Relaxed crystal structures

Ni3In2Se2 (R-3m), relaxed in r2SCAN:
{"group": "R-3m", "cell": {"a": 5.424, "c": 14.179}, "sites": [["Ni", "9d", 0.5, 0, 0.5], ["In", "3a", 0, 0, 0], ["In", "3b", 0, 0, 0.5], ["Se", "6c", 0, 0, 0.2829]]}

KCu4Se3 (P4/mmm), relaxed in r2SCAN:
{"group": "P4/mmm", "cell": {"a": 3.977, "c": 9.851}, "sites": [["K", "1a", 0, 0, 0], ["Cu", "4i", 0, 0.5, 0.3393], ["Se", "1b", 0, 0, 0.5], ["Se", "2h", 0.5, 0.5, 0.1998]]}

Rh3Pb2Se2 (R-3m), relaxed in r2SCAN:
{"group": "R-3m", "cell": {"a": 5.778, "c": 14.634}, "sites": [["Rh", "9d", 0.5, 0, 0.5], ["Pb", "3a", 0, 0, 0], ["Pb", "3b", 0, 0, 0.5], ["Se", "6c", 0, 0, 0.2874]]}

RbCu4Se3 (P4/mmm), relaxed in r2SCAN:
{"group": "P4/mmm", "cell": {"a": 4.013, "c": 10.046}, "sites": [["Rb", "1a", 0, 0, 0], ["Cu", "4i", 0, 0.5, 0.3441], ["Se", "1b", 0, 0, 0.5], ["Se", "2h", 0.5, 0.5, 0.21]]}

Cu3SbSe4 (I-42m), relaxed in r2SCAN:
{"group": "I-42m", "cell": {"a": 5.667, "c": 11.295}, "sites": [["Cu", "2a", 0, 0, 0], ["Cu", "4d", 0, 0.5, 0.25], ["Sb", "2b", 0, 0, 0.5], ["Se", "8i", 0.2336, 0.2336, 0.1337]]}

HgSe (F-43m), relaxed in r2SCAN:
{"group": "F-43m", "cell": {"a": 6.188}, "sites": [["Hg", "4a", 0, 0, 0], ["Se", "4c", 0.25, 0.25, 0.25]]}
